Relaxed point defects in Ho2ZnTe2S2O14 (P-1)

Each is one defect in a periodic cell, named by the atoms that it adds and removes. Nearby atoms may have rearranged, and its site needn't be the most stable one. Unless it was free, the lattice is the bulk crystal's, which may come from another functional.

Zn in place of one O atom (Ho8O55S8Te8Zn5, charge +3, atomic moments summing to 0.7 μB), loosely relaxed in r2SCAN:
84
Lattice="5.8618 7.7416 -0.0058 -6.9189 4.4245 -6.9795 -8.1479 3.351 6.9398" pbc="T T T"
Te -3.524 10.628 -6.1
O -5.309 4.299 -5.739
S -7.379 7.189 -5.265
O -6.482 8.357 -5.259
S -2.214 7.156 -5.129
O -1.398 8.392 -5.104
O -2.153 11.322 -4.954
O -3.622 7.524 -4.86
O -6.86 6.344 -4.134
O 0.958 10.026 -4.139
O -1.655 6.323 -4.028
Ho -6.224 4.089 -3.576
Ho -5.951 11.997 -3.634
Zn -2.999 10.099 -3.49
Ho -5.254 7.865 -3.327
Ho 0.136 8.062 -3.315
O -9.883 5.928 -3.028
O -4.602 5.712 -2.889
O -6.406 9.874 -2.864
O -1.244 9.909 -2.574
O -4.071 11.476 -2.239
O -7.83 4.895 -2.12
O -3.517 8.671 -2.076
S -9.268 5.085 -1.975
O -7.356 12.49 -1.962
O -2.635 4.623 -1.93
O -8.791 8.485 -1.877
O -9.566 11.529 -1.768
S -4.04 4.969 -1.701
S 1.158 4.985 -1.727
O 1.665 8.367 -1.681
O -4.872 3.765 -1.627
O -11.44 7.863 -1.255
O -1.016 7.704 -1.183
O -6.219 7.823 -1.224
Te -7.298 9.41 -1.243
Te -2.752 1.613 -0.997
Te -2.078 9.233 -0.913
O -9.587 5.599 -0.653
O 4.102 7.701 -0.714
O 1.048 5.714 -0.452
O -4.154 5.811 -0.515
O -8.946 13.493 -0.481
Zn -14.924 7.818 -0.095
Zn 0.638 7.697 0.008
Zn -9.862 7.792 -0.046
Zn -4.748 7.791 0.08
O -4.966 9.852 0.4
O -0.383 2.01 0.466
O 0.22 9.712 0.458
O -10.281 9.816 0.528
O -2.908 7.81 0.826
Te -1.897 6.163 0.996
Te -7.146 6.167 1.084
O -8.235 7.71 1.086
Te -6.449 13.851 1.137
O 2.177 7.568 1.346
O -4.936 3.994 1.61
S -5.767 2.792 1.678
O -5.653 7.12 1.747
O -0.462 7.126 1.731
S -5.141 10.535 1.695
O -4.419 11.818 1.72
O -10.828 7.068 1.75
O -1.329 10.861 1.851
O -1.848 3.173 1.952
O -6.569 10.725 1.956
O -2.785 5.8 2.606
O -7.921 5.675 2.718
O -4.495 9.733 2.784
O 0.601 9.788 2.864
Ho -9.294 7.392 3.355
Ho -4.137 7.458 3.356
Ho -3.447 3.778 3.536
Ho -2.785 11.426 3.487
O -4.912 5.463 4.121
O -7.579 9.128 4.095
O -2.409 9.153 4.091
O -9.986 5.297 4.349
O -5.56 8.078 4.982
O -7.157 3.988 5.145
O -7.757 7.087 5.229
S -1.871 8.35 5.232
Te -5.651 4.962 5.765

Zn in place of one O atom (Ho8O55S8Te8Zn5, charge +1, atomic moments summing to 0.7 μB), loosely relaxed in r2SCAN:
84
Lattice="5.8618 7.7416 -0.0058 -6.9189 4.4245 -6.9795 -8.1479 3.351 6.9398" pbc="T T T"
O -5.307 4.309 -5.794
Te -3.435 10.274 -5.648
S -7.372 7.219 -5.17
O -2.145 11.799 -5.15
O -3.588 7.566 -4.918
Zn -3.545 13.143 -4.735
O 0.892 9.984 -4.23
O -6.694 6.415 -4.116
O -4.563 10.011 -4.122
O -1.737 6.27 -4.032
Ho -6.263 3.995 -3.588
Ho -5.989 11.675 -3.612
Ho 0.085 8 -3.361
Ho -5.141 8.086 -3.219
O -4.611 5.733 -2.866
O -1.281 9.755 -2.79
O -4.095 12.693 -2.84
O -6.559 9.822 -2.557
S -8.799 5.603 -1.973
O -7.369 12.472 -1.951
O -7.747 4.518 -1.929
O -2.581 4.732 -1.912
O 1.613 8.348 -1.773
O -4.747 3.691 -1.725
S -4.015 4.973 -1.721
S 1.12 4.978 -1.749
O -8.907 8.52 -1.707
O -3.601 8.452 -1.71
O -9.583 11.519 -1.692
Te -2.768 1.585 -1.189
O -11.512 7.843 -1.248
O -6.315 7.742 -1.074
O -1.018 7.757 -1.115
Te -2.047 9.345 -1.115
Te -7.398 9.316 -0.95
O -9.377 5.698 -0.588
O -4.219 5.718 -0.476
O 0.861 5.651 -0.482
O -8.918 13.486 -0.44
Zn -9.901 7.654 -0.008
Zn 0.692 7.666 0.01
Zn 5.814 7.734 0.003
Zn -4.631 7.801 0.031
O -4.97 9.87 0.385
O -0.349 2.154 0.513
O -10.386 9.649 0.518
O 0.34 9.755 0.53
Te -7.078 6.155 1.097
Te -1.953 6.216 1.058
O -8.199 7.7 1.134
O -2.995 7.786 1.147
Te -6.489 13.849 1.074
O 2.206 7.604 1.297
O -10.855 7.035 1.722
O -0.461 7.114 1.73
S -5.116 10.548 1.683
O -9.405 11.531 1.654
O -4.4 11.826 1.692
S -5.654 2.733 1.799
O -4.955 4.032 1.765
O -5.621 7.131 1.782
S -10.366 10.423 1.754
O 0.091 4.131 1.878
O -6.544 10.722 1.963
O -1.21 10.657 2.115
O -1.948 2.842 2.164
O -7.909 5.633 2.704
O -2.709 5.728 2.728
O -4.465 9.752 2.769
O 0.925 9.723 2.895
Ho -9.299 7.38 3.322
Ho -4.107 7.496 3.371
Ho -2.829 11.434 3.579
Ho -3.529 3.919 3.686
O -10.147 5.452 4.131
O -7.656 9.087 4.057
O -2.439 9.127 4.146
O -4.938 5.541 4.246
O -5.583 8.2 4.975
O -7.689 7.014 5.14
O -7.188 4.02 5.211
S -1.872 8.33 5.275
O -3.909 11.178 5.727
Te -5.712 4.957 5.871

Zn in place of one O atom (Ho8O55S8Te8Zn5, charge -1, atomic moments summing to 0.7 μB), loosely relaxed in r2SCAN:
84
Lattice="5.8618 7.7416 -0.0058 -6.9189 4.4245 -6.9795 -8.1479 3.351 6.9398" pbc="T T T"
Zn -1.191 12.042 -6.862
Te -4.336 9.991 -5.676
S -2.307 7.036 -5.15
O -1.708 11.787 -5.061
O -1.4 8.212 -5.033
O -3.708 7.471 -4.934
Zn -2.296 10.146 -4.353
O 1.022 10.136 -4.38
O -1.918 6.112 -4.097
O -6.774 6.538 -4.085
Ho -6.081 4.268 -3.652
Ho -5.777 11.924 -3.656
Ho 0.275 8.227 -3.327
Ho -5.226 8.038 -3.243
O -9.897 5.876 -2.905
O -0.959 10.028 -2.903
O -4.542 5.821 -2.769
O -6.436 9.881 -2.714
O -7.848 4.791 -2.095
O -7.288 12.514 -2.045
O -2.502 4.811 -1.856
S 1.031 5.073 -1.891
O -4.198 11.536 -1.905
S -9.264 5.046 -1.846
O -8.83 8.477 -1.807
O -4.641 3.722 -1.722
O -3.732 8.226 -1.653
O 1.698 8.411 -1.704
O -9.448 11.477 -1.736
S -3.937 5.005 -1.65
O -1.01 7.94 -1.377
Te -2.245 9.428 -1.33
O -11.45 7.793 -1.236
Te -2.658 1.576 -1.06
O -6.31 7.778 -1.128
Te -7.333 9.378 -1.119
O 0.672 5.837 -0.705
O -9.41 5.707 -0.544
O -8.799 13.426 -0.451
O -4.186 5.678 -0.378
Zn -9.788 7.775 -0.081
Zn 0.54 7.819 -0.01
Zn -4.604 7.751 0.089
O -4.98 9.788 0.435
O -0.344 2.103 0.511
O -10.323 9.802 0.46
O 0.291 9.822 0.487
O -13.221 7.809 0.906
Te -6.377 13.922 0.901
Te -7.099 6.164 1.083
O -8.164 7.736 1.109
Te -1.912 6.177 1.18
O 2.111 7.525 1.275
O -3.035 7.693 1.317
O -10.727 7.029 1.61
S -5.091 10.524 1.699
O -4.286 11.751 1.676
S -5.79 2.771 1.758
S -0.619 2.789 1.77
O -5.074 4.057 1.792
O -0.087 4.151 1.79
O -5.629 7.085 1.795
O -0.454 7.158 1.81
O -6.508 10.835 1.921
O -2.062 2.815 2.026
O -1.36 10.707 1.981
O -7.929 5.632 2.68
O -2.68 5.611 2.799
O -4.537 9.73 2.832
O 0.683 9.74 2.882
Ho -9.317 7.36 3.293
Ho -4.11 7.4 3.416
Ho -3.518 3.714 3.624
Ho -2.835 11.428 3.601
O -7.648 9.136 3.843
O -10.119 5.459 4.204
O -2.436 9.119 4.155
O -4.876 5.473 4.28
O -5.669 8.225 4.933
O -7.146 3.957 5.141
O -7.802 7.12 5.068
S -1.788 8.322 5.236
O -3.859 11.148 5.722
Te -5.71 4.874 5.888

Zn in place of one O atom (Ho8O55S8Te8Zn5, charge -3, atomic moments summing to 0.7 μB), loosely relaxed in r2SCAN:
84
Lattice="5.8618 7.7416 -0.0058 -6.9189 4.4245 -6.9795 -8.1479 3.351 6.9398" pbc="T T T"
Zn -1.366 11.811 -6.605
Te -4.381 9.951 -5.699
S -7.541 7.164 -5.181
S -2.252 6.997 -5.124
O -3.686 7.204 -4.89
O -1.485 8.262 -4.936
O -1.728 11.545 -4.785
O 1.028 10.11 -4.433
O -1.725 6.076 -4.132
O -6.795 6.534 -4.024
Zn -2.632 10.051 -4.032
Ho -5.667 12.014 -3.931
Ho -6.014 4.146 -3.508
Ho -5.142 8.017 -3.279
Ho 0.268 8.228 -3.308
O -9.894 5.917 -2.935
O -6.419 9.86 -2.838
O -4.515 5.792 -2.718
O -0.525 10.064 -2.509
O -7.233 12.549 -2.176
O -7.915 4.764 -2.051
O -4.306 11.588 -1.957
S -9.33 5.063 -1.852
O -8.852 8.506 -1.852
O -2.382 4.961 -1.833
O 1.784 8.309 -1.806
O -9.355 11.448 -1.828
O -4.417 3.709 -1.662
S -3.823 5.036 -1.606
O -3.812 8.178 -1.618
Te -2.258 9.459 -1.547
O -1.097 7.851 -1.422
O -11.439 7.813 -1.218
Te -7.323 9.418 -1.238
O -6.356 7.796 -1.147
Te 3.144 9.184 -0.863
O 0.629 5.837 -0.782
O -9.496 5.729 -0.557
O -8.72 13.362 -0.492
O -4.113 5.692 -0.331
Zn -9.774 7.837 -0.074
Zn 0.467 7.893 -0.137
Zn -4.615 7.805 0.095
O -4.976 9.83 0.441
O -10.204 9.86 0.447
O 0.13 9.968 0.429
O -0.398 1.923 0.605
O -13.328 7.754 0.846
O 2.128 8.091 0.927
Te -6.381 13.932 0.863
Te -7.107 6.174 1.073
Te -1.917 6.237 1.132
O -8.186 7.721 1.108
O -3.039 7.739 1.336
O -10.782 7.097 1.621
S -5.895 2.851 1.729
O -0.072 4.081 1.672
O -0.451 7.227 1.744
S -5.129 10.545 1.709
O -4.354 11.791 1.722
O -5.205 4.158 1.8
O -5.635 7.103 1.783
O -6.556 10.819 1.898
O -1.453 10.732 2.032
O -2.065 2.836 2.061
O -7.943 5.631 2.663
O -2.683 5.619 2.74
O -4.578 9.745 2.841
O 0.665 9.814 2.81
Ho -9.332 7.278 3.346
Ho -4.1 7.42 3.413
Ho -3.547 3.745 3.595
Ho -2.904 11.459 3.688
O -7.582 9.028 3.777
O -2.451 9.123 4.148
O -4.829 5.516 4.324
O -10.054 5.429 4.364
O -7.059 3.946 4.98
O -5.627 8.228 4.96
S -7.087 8.391 5.027
O -7.724 7.058 5.083
S -1.721 8.312 5.164
O -3.804 11.084 5.848
Te -5.746 4.86 5.877

Zn in place of one Ho atom (Ho7O56S8Te8Zn5, charge -1), loosely relaxed in r2SCAN:
84
Lattice="5.8618 7.7416 -0.0058 -6.9189 4.4245 -6.9795 -8.1479 3.351 6.9398" pbc="T T T"
Te -3.515 10.639 -5.945
O -1.994 11.509 -5.304
S -7.439 7.146 -5.203
S -2.294 7.197 -5.164
O -6.602 8.338 -5.176
O -1.494 8.433 -5.229
O -3.707 7.49 -4.893
O 0.851 10.076 -4.271
O -4.249 10.238 -4.264
O -7.018 6.227 -4.143
O -1.66 6.413 -4.06
Ho -6.37 4.116 -3.621
Ho -5.729 11.812 -3.634
Zn -4.807 8.503 -3.474
Ho 0.077 8.109 -3.398
O -4.706 5.702 -2.918
O -9.892 5.787 -2.914
O -1.327 9.843 -2.792
O -6.312 9.684 -2.744
O -7.313 12.35 -2.075
O -7.916 4.687 -1.982
O -2.672 4.686 -2.019
S -4.105 4.958 -1.793
S 1.142 5.005 -1.772
O -8.819 8.442 -1.802
O -3.648 8.414 -1.831
O 1.623 8.397 -1.812
S -3.464 12.764 -1.764
O -4.859 3.688 -1.725
O -4.285 11.542 -1.714
O -9.574 11.567 -1.733
O -11.465 7.826 -1.203
O -1.029 7.787 -1.211
Te -7.258 9.292 -1.167
Te -2.137 9.332 -1.179
Te -2.752 1.586 -1.124
O -6.388 7.662 -0.883
O -8.747 13.527 -0.569
O -4.22 5.697 -0.525
O 1.011 5.729 -0.505
O -9.446 5.794 -0.522
Zn -4.569 7.701 -0.105
Zn 0.023 0.086 -0.008
Zn 0.616 7.743 -0.042
Zn -9.824 7.836 -0.018
O -0.442 2.052 0.452
O 0.224 9.747 0.485
O -10.353 9.803 0.513
O -4.969 9.758 0.469
Te -1.849 6.128 1.119
Te -7.11 6.242 1.073
O -2.946 7.681 1.116
O -13.382 7.768 1.092
O 2.305 7.768 1.074
Te -6.466 13.939 1.059
O -8.237 7.771 1.216
O -4.947 3.972 1.732
O -10.832 7.096 1.742
S -5.107 10.504 1.717
S 0.115 10.482 1.745
O -4.332 11.755 1.689
O -5.603 7.105 1.779
O -0.34 7.054 1.752
O -1.948 3.098 1.977
O -6.53 10.783 1.961
O -1.301 10.786 1.985
O -7.914 5.683 2.708
O -2.634 5.687 2.765
O -4.515 9.736 2.856
O 0.69 9.683 2.873
Ho -9.309 7.409 3.331
Ho -4.068 7.419 3.317
Ho -3.415 3.686 3.589
Ho -2.816 11.464 3.563
O -7.602 9.146 4.049
O -2.331 9.117 4.03
O -10.083 5.425 4.188
O -4.835 5.442 4.184
O -5.583 8.084 4.923
O -7.137 4.021 5.154
O -7.777 7.106 5.186
S -1.788 8.325 5.173
Te -5.641 4.953 5.809
O -3.94 11.123 5.761

Zn in place of one Te atom (Ho8O56S8Te7Zn5, charge -2), loosely relaxed in r2SCAN:
84
Lattice="5.8618 7.7416 -0.0058 -6.9189 4.4245 -6.9795 -8.1479 3.351 6.9398" pbc="T T T"
Zn -1.11 12.078 -6.954
Zn -3.516 11.042 -5.521
S -7.463 7.185 -5.231
O -1.78 11.547 -5.222
O -3.593 7.494 -4.997
O 0.888 10.093 -4.277
O -4.616 10.151 -4.306
O -1.652 6.326 -4.091
O -6.79 6.455 -4.113
Ho -6.345 4.121 -3.652
Ho -5.803 11.783 -3.629
Ho -5.132 8.262 -3.473
Ho 0.105 8.094 -3.379
O -9.95 5.757 -2.9
O -4.619 5.827 -2.897
O -1.275 9.84 -2.763
O -6.643 9.872 -2.732
O -7.901 4.738 -2.048
O -2.637 4.759 -1.969
O -7.261 12.51 -2.032
O 1.626 8.406 -1.868
S -4.066 5.034 -1.767
S 1.168 4.984 -1.755
O -8.863 8.373 -1.799
O -3.6 8.445 -1.817
O -9.421 11.449 -1.776
S -3.461 12.727 -1.79
O -4.845 3.795 -1.728
O -4.217 11.469 -1.749
O -11.46 7.762 -1.24
O -6.254 7.8 -1.19
O -1.029 7.776 -1.172
Te -7.39 9.313 -1.112
Te -2.094 9.351 -1.148
Te 3.074 9.22 -0.97
O -9.441 5.715 -0.52
O 1.014 5.69 -0.493
O -4.206 5.772 -0.499
O -8.828 13.428 -0.508
Zn -4.591 7.769 -0.059
Zn -9.838 7.729 -0.019
Zn 0.639 7.689 -0.035
O 0.127 9.826 0.445
O -0.387 2.039 0.491
O -10.252 9.732 0.457
O -4.99 9.77 0.452
O 2.368 8.061 0.717
O -13.26 7.778 0.989
Te -6.434 13.899 1.043
Te -7.075 6.165 1.108
Te -1.872 6.155 1.086
O -8.161 7.716 1.112
O -2.963 7.71 1.155
O -5.054 4.029 1.74
O 0.136 4.064 1.709
O -10.77 7.032 1.72
O -0.385 7.1 1.74
S -10.338 10.488 1.717
S -5.126 10.487 1.722
S 0.04 10.508 1.731
O -9.482 11.676 1.672
O -4.367 11.744 1.706
O -5.582 7.097 1.755
O -1.976 2.949 2.031
O -6.552 10.748 1.959
O -1.373 10.759 2.035
O -2.68 5.633 2.708
O -7.88 5.667 2.727
O -4.532 9.698 2.837
O 0.688 9.706 2.815
Ho -9.329 7.33 3.402
Ho -4.061 7.385 3.358
Ho -3.496 3.662 3.584
Ho -2.899 11.482 3.651
O -7.592 9.11 4.059
O -2.402 9.078 4.09
O -10.063 5.436 4.245
O -4.844 5.422 4.233
O -5.552 8.086 4.937
O -7.135 3.96 5.174
O -7.723 7.063 5.191
S -1.772 8.305 5.201
O -3.894 11.096 5.705
Te -5.661 4.874 5.863

Zn in place of one Te atom (Ho8O56S8Te7Zn5, charge -1, atomic moments summing to 0.8 μB), loosely relaxed in r2SCAN:
84
Lattice="5.8618 7.7416 -0.0058 -6.9189 4.4245 -6.9795 -8.1479 3.351 6.9398" pbc="T T T"
Zn -3.481 11.017 -5.474
O -1.787 11.581 -5.246
O -3.598 7.508 -4.998
O -4.671 10.178 -4.377
O 0.889 10.083 -4.265
O -6.791 6.455 -4.179
O -1.644 6.354 -4.1
Ho -6.332 4.131 -3.65
Ho -5.838 11.785 -3.559
Ho -5.157 8.248 -3.508
Ho 0.065 8.099 -3.411
O -9.966 5.757 -2.897
O -4.645 5.821 -2.889
O -1.304 9.859 -2.802
O -6.637 9.844 -2.737
O -7.893 4.764 -2.067
O -2.627 4.789 -1.987
O -7.279 12.449 -1.962
O 1.606 8.38 -1.871
S -4.059 5.036 -1.765
O -8.865 8.367 -1.78
O -3.634 8.46 -1.848
O -9.473 11.46 -1.753
O -4.191 11.458 -1.762
S -3.453 12.729 -1.797
O -4.808 3.777 -1.724
S 1.173 5.016 -1.739
O -11.461 7.761 -1.223
O -6.257 7.782 -1.173
O -1.045 7.799 -1.21
Te -2.125 9.367 -1.188
Te -7.385 9.299 -1.103
Te 3.11 9.068 -1.026
O -9.439 5.706 -0.521
O -4.198 5.769 -0.497
O 1.05 5.754 -0.489
O -8.843 13.432 -0.49
Zn -4.593 7.77 -0.058
Zn -9.839 7.72 -0.006
Zn 0.589 7.717 -0.026
Zn -9.207 15.427 -0.031
O -0.5 2.021 0.44
O 0.155 9.798 0.445
O -10.271 9.729 0.456
O -4.971 9.786 0.471
O 2.432 8.102 0.654
O -13.248 7.785 1.022
Te -7.091 6.166 1.139
Te -1.872 6.171 1.103
O -8.169 7.726 1.141
Te -6.414 13.903 1.066
O -2.971 7.716 1.154
O 0.108 4.052 1.639
O -9.492 11.694 1.639
S -0.586 2.758 1.706
O -5.013 3.999 1.736
O -0.367 7.128 1.729
S -10.345 10.504 1.702
S -5.115 10.489 1.748
S 0.067 10.491 1.728
O -10.75 7.022 1.764
O -5.591 7.09 1.772
O -4.354 11.75 1.759
O -2.007 2.952 2.028
O -6.54 10.747 1.98
O -1.348 10.77 2.009
O -2.658 5.639 2.729
O -7.911 5.669 2.763
O 0.678 9.678 2.823
O -4.516 9.691 2.856
Ho -9.288 7.413 3.408
Ho -4.06 7.386 3.359
Ho -3.495 3.665 3.606
Ho -2.827 11.423 3.617
O -7.595 9.128 4.064
O -2.353 9.071 4.087
O -4.85 5.422 4.222
O -10.046 5.445 4.323
O -5.558 8.09 4.934
O -7.145 3.967 5.192
O -7.739 7.108 5.237
S -1.79 8.292 5.231
O -3.862 10.992 5.646
Te -5.648 4.879 5.857

Zn in place of one S atom (Ho8O56S7Te8Zn5, charge -4), loosely relaxed in r2SCAN:
84
Lattice="5.8618 7.7416 -0.0058 -6.9189 4.4245 -6.9795 -8.1479 3.351 6.9398" pbc="T T T"
Te -3.53 10.569 -5.939
O -6.542 8.304 -5.272
O -1.565 8.464 -5.34
S -7.396 7.115 -5.246
O -2.042 11.484 -5.24
O -3.666 7.336 -4.956
O -4.383 10.023 -4.371
O 0.838 10.026 -4.153
O -6.928 6.325 -4.067
O -1.567 6.442 -4.126
Ho -6.396 3.99 -3.554
Ho -5.564 11.926 -3.579
Ho -5.135 8.11 -3.337
O -10.144 5.919 -3.17
Ho -0.134 8.02 -2.997
O -4.683 5.742 -2.88
O -1.529 9.734 -2.876
O -6.556 9.823 -2.819
O -2.533 4.903 -2.051
O -7.229 12.465 -2.045
O -4.106 11.198 -1.944
O -4.57 3.675 -1.763
O -7.475 4.252 -1.761
S -3.973 5.013 -1.781
Zn -9.057 5.347 -1.781
O 1.681 8.427 -1.77
O -8.879 8.45 -1.847
O -3.744 8.534 -1.764
Te -2.631 10.149 -1.36
O -11.477 7.775 -1.169
O -6.331 7.785 -1.175
Te -7.379 9.368 -1.201
Te -2.705 1.59 -1.091
O -0.924 7.515 -1.066
O -8.799 13.469 -0.572
O -4.167 5.734 -0.526
O 1.177 5.584 -0.432
Zn -9.163 15.446 -0.064
O -9.101 5.969 0
Zn -9.837 7.761 0.034
Zn -4.585 7.812 -0.02
Zn 0.593 7.809 0.048
O -10.249 9.763 0.446
O 0.154 9.808 0.406
O -0.316 1.927 0.49
O -5.137 9.864 0.537
Te -7.271 6.231 0.941
Te -1.79 6.304 0.956
O -13.403 7.689 1.119
O 2.324 7.724 1.068
O -2.94 7.797 1.159
Te -6.425 13.898 1.219
O -8.122 7.929 1.274
O -4.997 3.952 1.713
O -5.598 7.144 1.687
S -10.383 10.529 1.694
S -0.02 10.514 1.671
O -0.308 7.096 1.803
S -5.272 10.517 1.842
O -1.434 10.925 1.812
O -4.562 11.82 1.841
O -1.885 3.057 1.867
O -10.897 7.192 1.933
O -6.678 10.702 2.166
O -2.668 5.653 2.574
O -7.976 5.694 2.652
O 0.365 9.685 2.823
O -4.533 9.737 2.884
Ho -4.068 7.313 3.164
Ho -9.194 7.459 3.324
Ho -3.453 3.601 3.492
Ho -2.847 11.487 3.524
O -2.282 9.171 4.018
O -7.55 9.059 4.147
O -4.852 5.375 4.158
O -10.022 5.503 4.256
O -5.491 8.002 4.901
O -7.145 3.982 5.126
O -2.526 7.108 5.121
S -1.735 8.346 5.123
O -7.668 6.996 5.223
S -6.9 8.255 5.224
O -3.897 11.125 5.739
Te -5.638 4.894 5.786

Zn in place of one S atom (Ho8O56S7Te8Zn5, charge -3, atomic moments summing to 0.9 μB), loosely relaxed in r2SCAN:
84
Lattice="5.8618 7.7416 -0.0058 -6.9189 4.4245 -6.9795 -8.1479 3.351 6.9398" pbc="T T T"
Te -3.546 10.584 -5.939
O -5.27 4.341 -5.798
O -1.505 8.433 -5.278
S -7.449 7.094 -5.203
O -6.629 8.309 -5.219
O -2.063 11.49 -5.214
O -3.653 7.364 -4.968
O -4.418 10.017 -4.383
O 0.85 10.02 -4.162
O -1.591 6.392 -4.121
O -6.948 6.301 -4.037
Ho -6.372 3.992 -3.553
Ho -5.621 11.893 -3.598
Ho -5.152 8.1 -3.362
Ho -0.105 8.014 -3.072
O -10.191 5.898 -3.004
O -4.662 5.756 -2.893
O -1.488 9.757 -2.882
O -6.522 9.863 -2.79
O -2.537 4.88 -2.038
O -3.982 11.151 -1.979
O -7.232 12.487 -2.038
O -8.873 8.488 -1.866
O -4.595 3.685 -1.781
S -3.977 5.015 -1.786
Zn -8.995 5.21 -1.814
O 1.672 8.409 -1.782
O -3.721 8.504 -1.781
O -7.401 4.276 -1.667
Te -2.556 10.013 -1.331
O -11.489 7.81 -1.168
O -6.32 7.802 -1.177
Te -7.376 9.383 -1.191
Te -2.72 1.587 -1.108
O -0.963 7.61 -1.114
O -8.815 13.474 -0.565
O -4.174 5.737 -0.53
O 1.14 5.61 -0.437
O -9.05 6.028 -0.139
Zn -9.834 7.786 0.009
Zn -4.594 7.799 -0.022
Zn 0.565 7.82 0.014
Zn -9.177 15.459 -0.05
O -10.238 9.782 0.439
O 0.178 9.83 0.395
O -0.358 1.932 0.522
O -5.104 9.861 0.498
Te -7.212 6.215 0.964
Te -1.819 6.303 0.977
O 2.295 7.731 1.089
O -2.964 7.796 1.163
O -8.134 7.89 1.247
Te -6.439 13.897 1.199
O -4.988 3.973 1.721
O -5.613 7.16 1.704
S -10.369 10.516 1.705
S 0.011 10.519 1.668
O -0.332 7.109 1.797
S -5.249 10.522 1.802
O -1.407 10.898 1.839
O -4.541 11.825 1.793
O -1.947 2.991 1.937
O -10.872 7.16 1.872
O -6.659 10.698 2.114
O -7.975 5.68 2.64
O -2.683 5.654 2.588
O 0.441 9.681 2.804
O -4.519 9.747 2.854
Ho -4.062 7.348 3.197
Ho -9.206 7.439 3.322
Ho -3.49 3.626 3.536
Ho -2.845 11.48 3.523
O -2.299 9.165 4.022
O -7.573 9.066 4.138
O -4.863 5.41 4.166
O -10.033 5.49 4.238
O -5.505 8.035 4.908
O -7.156 3.997 5.139
O -2.519 7.103 5.127
S -1.741 8.351 5.132
O -7.674 7.006 5.221
S -6.919 8.275 5.221
Te -5.659 4.928 5.792
O -3.906 11.125 5.75

Te in place of one O atom (Ho8O55S8Te9Zn4, charge +2), loosely relaxed in r2SCAN:
84
Lattice="5.8618 7.7416 -0.0058 -6.9189 4.4245 -6.9795 -8.1479 3.351 6.9398" pbc="T T T"
Zn -6.786 4.552 -6.931
Te -4.243 7.891 -5.763
O -5.209 4.362 -5.742
S -7.493 7.183 -5.172
O -2.014 11.599 -5.176
O -4.178 9.5 -4.604
O -1.656 6.422 -4.142
O 0.962 10.061 -4.124
O -6.931 6.409 -4.029
Ho -6.339 4.058 -3.581
Ho -5.846 11.918 -3.556
Ho 0.139 8.105 -3.283
Ho -5.385 8.065 -3.046
O -9.884 5.797 -2.919
O -4.701 5.792 -2.863
O -1.329 9.812 -2.8
O -6.53 9.938 -2.618
O -7.843 4.751 -2.022
O -2.636 4.754 -2.045
O -4.141 11.414 -1.969
O -7.294 12.614 -1.976
S 1.18 5.01 -1.77
O -8.827 8.404 -1.817
O -3.644 8.394 -1.753
S -3.419 12.702 -1.848
O -4.801 3.753 -1.704
S -4.051 5.021 -1.748
O 1.645 8.418 -1.677
O -9.454 11.553 -1.741
O -11.461 7.698 -1.315
O -1.024 7.785 -1.172
Te -2.126 9.333 -1.159
Te -2.802 1.732 -1.065
O -6.332 7.825 -1.024
Te -7.442 9.396 -1.037
O 4.088 7.849 -0.751
O -9.498 5.587 -0.534
O 1.074 5.732 -0.49
O -4.165 5.766 -0.497
O -8.914 13.575 -0.503
Zn -9.829 7.579 -0.091
Zn 0.587 7.734 0.057
Zn -4.594 7.803 0.064
O -10.009 9.671 0.36
O -5.016 9.834 0.434
O -0.221 2.127 0.531
O 0.259 9.749 0.454
Te 3.501 6.459 0.828
Te -7.068 6.172 1.096
Te -1.863 6.157 1.118
O -8.201 7.696 1.125
O -2.942 7.722 1.193
Te -6.446 13.861 1.151
O 2.197 7.677 1.374
S -10.082 10.524 1.548
O -9.193 11.683 1.543
S -5.746 2.766 1.704
O -4.957 4.001 1.672
O -10.781 7.05 1.72
S -5.147 10.525 1.719
O -4.42 11.808 1.716
O -5.599 7.118 1.771
O -0.376 7.083 1.798
O -2.03 2.89 1.894
O 0.056 4.095 1.921
O -1.311 10.792 1.91
O -6.565 10.738 2.01
O -2.649 5.631 2.74
O -7.894 5.653 2.715
O -4.483 9.741 2.805
O 0.672 9.737 2.856
Ho -9.258 7.395 3.323
Ho -4.032 7.413 3.321
Ho -3.427 3.657 3.539
Ho -2.823 11.419 3.454
O -4.875 5.397 4.093
O -7.64 9.139 4.082
O -2.415 9.163 4.085
O -10.018 5.371 4.284
O -5.548 8.148 4.873
O -7.218 3.937 5.132
O -7.694 7.084 5.204
S -1.812 8.412 5.227
Te -5.645 4.798 5.672
